Relaxed structures from a DFT study of the aqueous cleavage of the Zr-O bond of ZrF3-OZr(OH)3 (a cluster model of ZrO2) by H3PO4; 3 further explicit waters

They can include metastable forms and fragments. Learned potentials proposed many of the starting structures.

The reactants' complex (3 F, 12 H, 11 O, 1 P and 2 Zr atoms, singlet), relaxed in B3LYP-D4 in a continuum of water:
29
pbc="F F F"
O 2.938 -1.85 -0.745
Zr 1.149 -1.064 -0.553
O 1.511 0.266 -2.43
O 0.557 -2.609 -2.184
O 1.496 0.542 0.576
Zr 1.367 2.464 0.507
F 3.219 3.147 0.355
F 1.095 2.773 -1.479
F 1.165 3.114 2.371
O -3.525 -0.299 3.087
P -2.323 0.043 2.075
O -2.675 -0.399 0.676
O -2.066 1.512 2.285
O -1.11 -0.82 2.626
O -0.9 -0.391 -1.162
O -0.826 2.816 0.484
O 0.256 -2.17 0.887
H 3.524 -2.352 -1.326
H 1.391 1.227 -2.25
H -0.215 -2.439 -2.748
H -3.792 -1.234 3.081
H 1.24 -2.996 -2.756
H 2.38 0.171 -2.853
H -1.621 -0.368 -0.438
H -1.018 0.391 -1.723
H -1.361 2.307 1.2
H -1.295 2.704 -0.358
H 0.044 -3.115 0.86
H -0.605 -1.371 1.935

The products' complex (3 F, 12 H, 11 O, 1 P and 2 Zr atoms, singlet), relaxed in B3LYP-D4 in a continuum of water:
29
pbc="F F F"
O -0.505 -1.887 3.255
Zr -1.087 -0.866 1.681
O -0.061 0.9 2.526
O -1.554 -2.276 0.04
O -1.414 0.754 0.155
Zr 1.945 1.905 -0.926
F 2.699 0.591 0.448
F 1.238 3.404 -2.036
F 3.778 2.568 -1.207
O 0.297 -0.77 -4.122
P 0.106 -0.521 -2.548
O 0.254 -1.84 -1.804
O 1.286 0.427 -2.133
O -1.225 0.161 -2.391
O 0.901 -1.313 0.707
O 0.674 2.477 0.582
O -2.998 -0.809 2.13
H 0.343 -2.056 3.691
H 0.322 1.581 1.883
H -0.974 -2.205 -0.783
H 1.098 -1.27 -4.352
H -2.478 -2.356 -0.246
H 0.575 0.767 3.247
H 1.606 -0.623 0.757
H -1.435 0.507 -0.824
H 0.843 -1.562 -0.257
H 0.386 3.4 0.655
H -3.82 -0.612 1.66
H -0.798 1.522 0.21

An intermediate (3 F, 12 H, 11 O, 1 P and 2 Zr atoms, singlet), relaxed in B3LYP-D4 in a continuum of water:
29
pbc="F F F"
O 3.179 -1.817 -0.559
Zr 1.266 -1.283 -0.563
O 1.286 0.175 -2.348
O 1.215 -2.857 -2.266
O 1.383 0.399 0.443
Zr 0.572 2.18 0.701
F 2.032 3.42 0.123
F -0.101 2.185 -1.247
F 1.115 2.469 2.612
O -3.11 0.481 2.77
P -2.016 0.059 1.69
O -2.629 -0.614 0.498
O -1.292 1.368 1.388
O -1.067 -0.921 2.48
O -0.891 -1.364 -1.287
O -0.725 4.151 0.879
O 0.479 -2.349 0.996
H 3.641 -2.558 -0.975
H 0.983 -0.135 -3.216
H 2.018 -3.094 -2.758
H -3.7 -0.241 3.048
H 0.471 -2.942 -2.884
H 0.759 0.984 -2.128
H -1.596 -1.088 -0.617
H -1.106 -0.916 -2.12
H -0.288 4.973 1.158
H -1.547 4.096 1.394
H 0.134 -3.249 0.895
H -0.463 -1.511 1.895

An intermediate (3 F, 12 H, 11 O, 1 P and 2 Zr atoms, singlet), relaxed in B3LYP-D4 in a continuum of water:
29
pbc="F F F"
O -0.191 -1.769 3.098
Zr -0.076 -0.852 1.361
O -1.012 0.862 2.623
O 0.934 -2.28 0.297
O 0.272 0.936 0.172
Zr 1.441 1.025 -1.741
F 2.96 0.412 -0.563
F 2.429 1.041 -3.451
F 1.722 2.946 -1.39
O -2.295 -0.428 -2.013
P -1.947 1.093 -2.259
O -2.112 1.815 -0.845
O -0.441 1.183 -2.603
O -2.853 1.69 -3.267
O 2.051 -0.131 1.969
O 1.111 -1.178 -2.009
O -1.799 -1.26 0.375
H -0.221 -1.499 4.025
H -1.472 1.593 2.178
H 1.792 -2.608 0.604
H -2.084 -0.781 -1.077
H 1.07 -1.717 -1.143
H -1.539 0.638 3.407
H 2.591 -0.73 2.51
H -1.341 1.586 -0.264
H 2.577 0.078 1.165
H 0.336 -1.432 -2.536
H -2.448 -1.922 0.656
H 0.544 1.691 0.72

An intermediate (3 F, 12 H, 11 O, 1 P and 2 Zr atoms, singlet), relaxed in B3LYP-D4 in a continuum of water:
29
pbc="F F F"
O -1.229 2.276 0.648
Zr 0.605 1.575 0.438
O 2.395 0.185 0.755
O 0.567 0.926 -1.526
O -0.497 -0.517 0.984
Zr -2.327 -1.364 -0.303
F -3.826 -2.014 -1.385
F -3.165 0.248 0.548
F -2.709 -2.525 1.246
O 1.365 -1.564 -2.103
P 0.807 -2.614 -1.032
O 1.22 -3.979 -1.463
O -0.756 -2.425 -1.046
O 1.28 -2.167 0.364
O 0.78 1.499 2.72
O -1.833 0.07 -1.963
O 1.638 3.187 0.26
H -2.016 1.697 0.676
H 3.179 0.404 0.227
H -0.899 0.458 -1.887
H 1.108 -0.618 -1.894
H 0.939 1.497 -2.215
H 2.168 -0.774 0.565
H 0.297 2.146 3.26
H 0.228 -1.263 0.886
H 1.642 1.36 3.146
H -2.436 0.812 -2.127
H 2.216 3.957 0.295
H -0.741 -0.477 1.926

An intermediate (3 F, 12 H, 11 O, 1 P and 2 Zr atoms, singlet), relaxed in B3LYP-D4 in a continuum of water:
29
pbc="F F F"
O -4.088 -0.538 0.464
Zr -2.463 0.469 -0.073
O -1.857 -0.433 -1.996
O -2.256 1.13 2.063
O -0.512 1.434 -0.025
Zr 1.434 1.063 0.831
F 0.374 0.825 2.525
F 1.964 2.948 0.604
F 3.171 0.563 1.715
O 1.157 -1.06 0.254
P 1.631 -0.902 -1.232
O 2.893 -1.815 -1.475
O 0.595 -1.25 -2.256
O 2.071 0.592 -1.183
O 4.708 -1.285 0.348
O -1.383 -1.388 0.632
O -3.336 1.936 -0.991
H -4.219 -1.253 1.102
H -2.087 0.055 -2.803
H -1.331 1.065 2.403
H -2.832 0.703 2.718
H -0.898 -0.759 -2.102
H -0.389 -1.391 0.496
H -3.562 2.598 -1.654
H 5.495 -0.846 -0.012
H -1.721 -2.253 0.356
H 3.64 -1.643 -0.813
H 4.26 -0.603 0.892
H -0.459 2.037 -0.786

An intermediate (3 F, 12 H, 11 O, 1 P and 2 Zr atoms, singlet), relaxed in B3LYP-D4 in a continuum of water:
29
pbc="F F F"
O 2.255 -2.857 1.192
Zr 0.882 -1.731 0.364
O 1.916 -0.099 -0.349
O 1.316 -2.714 -1.703
O 0.141 -0.616 1.814
Zr -0.857 1.083 1.985
F -1.899 0.829 3.639
F -2.352 0.43 0.762
F 0.555 2.209 2.834
O 0.84 3.037 -2.1
P -0.387 2.238 -1.444
O -0.631 1.064 -2.34
O 0.209 1.706 -0.031
O -1.512 3.169 -1.101
O -0.93 -1.16 -0.914
O -1.888 3.082 1.479
O -0.564 -3.485 0.647
H 2.648 -3.731 1.306
H 2.388 -0.08 -1.194
H 0.925 -2.332 -2.506
H 1.049 3.877 -1.655
H 2.239 -2.923 -1.924
H 0.996 1.021 -0.188
H -1.629 -0.783 -0.333
H -0.753 -0.402 -1.548
H -1.833 3.257 0.488
H -1.544 3.875 1.92
H -1.351 -3.584 0.085
H -0.226 -4.38 0.817

An intermediate (3 F, 12 H, 11 O, 1 P and 2 Zr atoms, singlet), relaxed in B3LYP-D4 in a continuum of water:
29
pbc="F F F"
O 0.695 -3.06 2.132
Zr 0.234 -2.082 0.166
O 1.279 -3.5 -0.723
O -0.8 -1.033 -1.475
O 1.476 -0.623 0.206
Zr 1.848 1.296 -0.375
F 2.176 3.226 -1.039
F 2.334 0.697 -2.211
F 3.462 1.453 0.769
O 0.483 2.133 1.114
P -0.851 2.04 0.323
O -1.449 3.484 0.097
O -1.926 1.212 0.966
O -0.315 1.476 -1.035
O 0.314 5.116 -0.932
O -1.548 -3.558 -0.183
O -1.367 -1.235 1.453
H 0.562 -2.595 2.975
H 1.127 -4.45 -0.823
H -1.717 -1.253 -1.705
H -0.716 -0.028 -1.408
H -0.804 4.147 -0.317
H -2.466 -3.257 -0.083
H -1.61 -0.252 1.308
H 0.086 5.402 -1.83
H -1.538 -4.17 -0.936
H 1.495 -3.603 2.226
H -1.526 -1.467 2.381
H 1.065 4.483 -1.04

A reactant or product on its own (3 F, 2 H, 4 O, 1 P and 1 Zr atoms, singlet), relaxed in B3LYP-D4 in a continuum of water:
11
pbc="F F F"
O 0.409 2.333 -0.792
P 0.58 0.88 -0.946
O -0.269 0.364 -2.184
O 2.103 0.54 -1.232
O 0.169 -0.002 0.264
Zr -0.982 -0.62 1.765
F -0.709 0.501 3.313
F -2.836 -0.546 1.235
F -0.514 -2.445 2.185
H -0.28 -0.601 -2.323
H 2.33 -0.405 -1.286
